Relaxed structures from a DFT study of these cases:
- the reaction Zr* + Hhfac(g) → Zr(hfac)* + H* (on O) at a top Zr atom (originally bonded to 6 O) on bare monoclinic ZrO2(-111)
- a top Zr atom (originally bonded to 6 O) carrying 1 hfac (the surface has 1 H on its O atoms) on bare monoclinic ZrO2(-111)

They can include metastable forms and reference structures, such as a clean host or a free molecule. Learned potentials proposed many of the starting structures, and made any amorphous part.

A slab (C5F6H2O74Zr36), relaxed in r2SCAN+rVV10 with the first 36 atoms held:
123
Lattice="11.9703 0 0 -4.9808 11.1149 0 0 0 27.5" pbc="T T F"
O 8.003 3.232 6
O 2.352 6.937 6
O -3.298 10.642 6
O 10.682 0.442 6.446
O 5.031 4.147 6.446
O -0.619 7.852 6.446
O 4.436 0.532 6.537
O -1.214 4.237 6.537
O 5.106 7.942 6.537
O 8.232 0.659 6.926
Zr 9.528 2.347 6.899
O 2.582 4.364 6.926
Zr 3.877 6.052 6.899
O -3.069 8.069 6.926
Zr -1.773 9.757 6.899
O 1.8 2.027 7.142
O 8.12 5.732 7.142
O 2.47 9.437 7.142
Zr 3.832 2.599 7.155
Zr -1.819 6.304 7.155
Zr 4.501 10.009 7.155
Zr 6.307 0.128 7.431
Zr 0.589 0.353 7.428
Zr 0.657 3.833 7.431
Zr 6.909 4.058 7.428
Zr 6.976 7.538 7.431
Zr 1.258 7.763 7.428
O 5.876 2.143 7.948
O 0.226 5.848 7.948
O 6.546 9.553 7.948
O -0.562 2.257 8.149
O 5.758 5.962 8.149
O 0.108 9.667 8.149
O 8.593 3.098 8.498
O 2.943 6.803 8.498
O -2.708 10.508 8.498
O 3.778 2.966 9.129
O -1.877 6.647 9.139
O 4.444 10.381 9.139
O 6.699 0.211 9.513
O 1.036 3.919 9.517
O 7.367 7.627 9.507
O 0.244 0.313 9.74
O 6.558 4.005 9.739
O 0.917 7.719 9.734
Zr 6.206 9.487 10.045
Zr 5.552 2.067 10.06
Zr -0.11 5.775 10.052
O 4.257 0.464 10.183
O 4.914 7.889 10.166
Zr -0.287 2.306 10.331
O -1.396 4.175 10.256
Zr 6.047 6.001 10.282
Zr 0.399 9.704 10.288
Zr 8.603 3.584 10.527
Zr 2.972 7.328 10.513
Zr -2.675 11.004 10.485
O 9.742 1.724 10.602
O 4.104 5.433 10.626
O -1.562 9.133 10.582
Zr 2.813 3.845 10.738
Zr 8.442 0.139 10.778
Zr -2.849 7.543 10.751
O 1.79 1.885 11.061
O 8.103 5.587 11.064
O 2.456 9.31 11.078
O 7.305 1.977 11.304
O 1.651 5.691 11.287
O -4 9.399 11.289
O 4.508 2.888 11.644
O -1.067 6.682 11.662
O 5.237 10.352 11.668
O 6.093 6.62 12.275
O 0.416 10.195 12.313
O -0.224 2.746 12.392
O 3.249 7.356 12.648
O -2.371 11.062 12.624
O 8.942 3.624 12.695
O 2.47 3.75 12.845
O -3.183 7.476 12.837
O 8.1 0.065 12.884
Zr 1.537 1.761 13.241
O 6.475 3.911 13.318
Zr 7.728 5.552 13.312
Zr 2.021 5.769 13.361
Zr 2.12 9.252 13.379
Zr -3.606 9.469 13.373
Zr 7.7 2.075 13.471
Zr 4.515 3.322 13.63
Zr -1.134 7.019 13.649
Zr 5.212 10.714 13.646
O 0.282 0.167 13.678
O 0.902 7.569 13.692
O 5.752 1.562 13.87
O 0.09 5.211 13.858
Zr 5.127 7.268 13.891
O 6.47 8.938 13.943
Zr -0.491 10.97 13.914
Zr -1.276 3.588 13.966
O 9.723 1.578 14.163
O 3.888 5.389 14.238
O -2.372 5.496 14.267
O -1.741 9.087 14.265
O 3.303 1.73 14.351
O 3.995 9.154 14.352
O 0.504 2.669 14.849
O 6.617 6.289 14.784
O 1.028 10.092 14.811
O 7.866 2.967 15.486
H 0.625 2.606 15.798
F 5.211 3.68 16.055
O -1.524 3.83 16.161
C 7.568 3.644 16.495
F -0.954 6.602 16.556
C 9.769 4.603 16.877
C 6.143 3.414 17.025
C 8.408 4.528 17.17
F 5.986 2.135 17.364
C -1.377 5.736 17.52
H 7.991 5.174 17.925
F 5.829 4.176 18.066
F -0.283 5.252 18.111
F -2.058 6.453 18.415

A slab (C5F6H2O74Zr36), relaxed in r2SCAN+rVV10 with the first 36 atoms held:
123
Lattice="11.9703 0 0 -4.9808 11.1149 0 0 0 27.5" pbc="T T F"
O 8.003 3.232 6
O 2.352 6.937 6
O -3.298 10.642 6
O 10.682 0.442 6.446
O 5.031 4.147 6.446
O -0.619 7.852 6.446
O 4.436 0.532 6.537
O -1.214 4.237 6.537
O 5.106 7.942 6.537
O 8.232 0.659 6.926
Zr 9.528 2.347 6.899
O 2.582 4.364 6.926
Zr 3.877 6.052 6.899
O -3.069 8.069 6.926
Zr -1.773 9.757 6.899
O 1.8 2.027 7.142
O 8.12 5.732 7.142
O 2.47 9.437 7.142
Zr 3.832 2.599 7.155
Zr -1.819 6.304 7.155
Zr 4.501 10.009 7.155
Zr 6.307 0.128 7.431
Zr 0.589 0.353 7.428
Zr 0.657 3.833 7.431
Zr 6.909 4.058 7.428
Zr 6.976 7.538 7.431
Zr 1.258 7.763 7.428
O 5.876 2.143 7.948
O 0.226 5.848 7.948
O 6.546 9.553 7.948
O -0.562 2.257 8.149
O 5.758 5.962 8.149
O 0.108 9.667 8.149
O 8.593 3.098 8.498
O 2.943 6.803 8.498
O -2.708 10.508 8.498
O 3.777 2.965 9.128
O -1.877 6.645 9.139
O 4.444 10.381 9.14
O 6.699 0.21 9.514
O 1.035 3.919 9.517
O 7.366 7.627 9.507
O 0.243 0.313 9.739
O 6.558 4.005 9.738
O 0.918 7.719 9.734
Zr 6.204 9.487 10.045
Zr 5.552 2.066 10.061
Zr -0.111 5.774 10.052
O 4.257 0.464 10.186
O 4.914 7.888 10.166
Zr -0.286 2.306 10.329
O -1.397 4.175 10.26
Zr 6.046 6.001 10.28
Zr 0.399 9.703 10.288
Zr 8.602 3.581 10.526
Zr 2.972 7.327 10.514
Zr -2.676 11.003 10.484
O 9.742 1.723 10.601
O 4.104 5.434 10.624
O -1.563 9.133 10.578
Zr 2.813 3.845 10.736
Zr -2.849 7.544 10.75
Zr 8.441 0.14 10.782
O 1.79 1.885 11.06
O 8.102 5.586 11.063
O 2.457 9.309 11.081
O 7.305 1.977 11.307
O 1.652 5.691 11.288
O -4.002 9.399 11.289
O 4.507 2.891 11.639
O -1.066 6.685 11.662
O 5.237 10.354 11.672
O 6.093 6.621 12.274
O 0.411 10.182 12.313
O -0.226 2.74 12.391
O -2.376 11.059 12.623
O 8.937 3.622 12.697
O 3.254 7.353 12.65
O 2.471 3.749 12.844
O -3.185 7.476 12.836
O 8.101 0.069 12.888
Zr 1.536 1.758 13.24
O 6.471 3.911 13.316
Zr 7.73 5.55 13.303
Zr 2.024 5.766 13.364
Zr 2.119 9.251 13.381
Zr -3.61 9.467 13.373
Zr 7.695 2.081 13.482
Zr 4.512 3.319 13.626
O 0.278 0.166 13.681
Zr -1.131 7.02 13.65
O 0.906 7.567 13.691
Zr 5.208 10.717 13.65
O 5.749 1.55 13.839
O 0.093 5.209 13.854
Zr 5.128 7.266 13.891
O 6.467 8.936 13.946
Zr -0.494 10.967 13.91
Zr -1.274 3.587 13.964
O 9.709 1.583 14.179
O 3.892 5.383 14.245
O 3.303 1.725 14.347
O -2.369 5.494 14.253
O -1.744 9.085 14.264
O 3.994 9.154 14.353
O 0.507 2.669 14.847
O 6.618 6.278 14.782
O 1.026 10.093 14.811
O 7.818 3.021 15.518
H 0.606 2.582 15.796
F 5.213 3.406 16.04
O -1.517 3.83 16.152
C 7.552 3.82 16.442
F -0.912 6.662 16.454
C 9.806 4.668 16.826
C 6.115 3.782 16.998
C 8.44 4.689 17.081
C -1.297 5.788 17.434
F 5.7 4.936 17.499
H 8.043 5.42 17.767
F 6.034 2.851 17.957
F -0.179 5.295 17.966
F -1.926 6.508 18.363

A slab (C5F6H2O74Zr36), relaxed in r2SCAN+rVV10 with the first 36 atoms held:
123
Lattice="11.9703 0 0 -4.9808 11.1149 0 0 0 27.5" pbc="T T F"
O 8.003 3.232 6
O 2.352 6.937 6
O -3.298 10.642 6
O 10.682 0.442 6.446
O 5.031 4.147 6.446
O -0.619 7.852 6.446
O 4.436 0.532 6.537
O -1.214 4.237 6.537
O 5.106 7.942 6.537
O 8.232 0.659 6.926
Zr 9.528 2.347 6.899
O 2.582 4.364 6.926
Zr 3.877 6.052 6.899
O -3.069 8.069 6.926
Zr -1.773 9.757 6.899
O 1.8 2.027 7.142
O 8.12 5.732 7.142
O 2.47 9.437 7.142
Zr 3.832 2.599 7.155
Zr -1.819 6.304 7.155
Zr 4.501 10.009 7.155
Zr 6.307 0.128 7.431
Zr 0.589 0.353 7.428
Zr 0.657 3.833 7.431
Zr 6.909 4.058 7.428
Zr 6.976 7.538 7.431
Zr 1.258 7.763 7.428
O 5.876 2.143 7.948
O 0.226 5.848 7.948
O 6.546 9.553 7.948
O -0.562 2.257 8.149
O 5.758 5.962 8.149
O 0.108 9.667 8.149
O 8.593 3.098 8.498
O 2.943 6.803 8.498
O -2.708 10.508 8.498
O 3.776 2.958 9.135
O -1.883 6.636 9.14
O 4.438 10.362 9.14
O 6.695 0.21 9.512
O 1.04 3.923 9.515
O 7.361 7.611 9.513
O 0.244 0.307 9.745
O 6.567 4.011 9.733
O 0.91 7.709 9.731
Zr 6.207 9.484 10.044
Zr 5.553 2.07 10.062
Zr -0.113 5.764 10.054
O 4.262 0.472 10.226
O -1.397 4.169 10.246
O 4.923 7.881 10.219
Zr -0.269 2.298 10.325
Zr 6.032 5.992 10.286
Zr 0.398 9.699 10.285
Zr 8.618 3.556 10.516
Zr 2.957 7.316 10.501
Zr -2.682 11.018 10.511
O 9.743 1.712 10.589
O 4.084 5.441 10.591
O -1.569 9.128 10.564
Zr -2.842 7.553 10.741
Zr 8.436 0.134 10.778
Zr 2.806 3.833 10.756
O 1.804 1.894 11.066
O 8.106 5.563 11.088
O 2.447 9.3 11.07
O 7.307 1.982 11.303
O 1.644 5.685 11.306
O -4.005 9.388 11.287
O 4.567 2.983 11.643
O -1.074 6.676 11.663
O 5.23 10.348 11.661
O -0.242 2.751 12.345
O 6.074 6.478 12.333
O 0.376 10.12 12.313
O 3.253 7.343 12.64
O -2.394 11.026 12.643
O 8.892 3.629 12.713
O -3.209 7.444 12.827
O 8.081 0.039 12.875
O 2.492 3.759 12.874
Zr 7.833 5.465 13.243
Zr 1.442 1.807 13.358
Zr 2.015 5.759 13.389
Zr 2.074 9.261 13.386
Zr -3.618 9.445 13.374
Zr 7.714 2.043 13.504
Zr 4.517 3.269 13.642
Zr -1.14 7.015 13.648
Zr 5.203 10.686 13.637
O 0.252 0.109 13.696
O 5.709 1.513 13.673
O 6.53 3.91 13.67
O 0.906 7.563 13.703
Zr 5.026 7.28 13.831
O 0.097 5.227 13.889
O 6.44 8.85 13.881
Zr -0.535 10.97 13.888
O 9.728 1.542 14.103
Zr -1.147 3.505 14.052
O 3.905 5.441 14.294
O -2.381 5.517 14.315
O -1.758 9.041 14.268
O 3.973 9.123 14.344
O 3.317 1.72 14.35
O 0.444 2.647 14.823
O 1.004 10.116 14.805
O 6.641 6.338 14.925
H 6.4 5.607 15.505
O 7.634 2.279 15.663
O 10.019 3.632 16.14
F 4.966 3.448 16.169
C 7.247 2.995 16.617
C 9.287 4.305 16.877
F -0.945 5.941 16.886
F 5.45 1.481 16.973
C 5.791 2.755 17.048
C 7.956 4.01 17.24
F -2.933 6.614 17.424
C -2.077 5.584 17.499
H 7.478 4.603 18.006
F 5.499 3.219 18.258
F -1.797 5.377 18.797
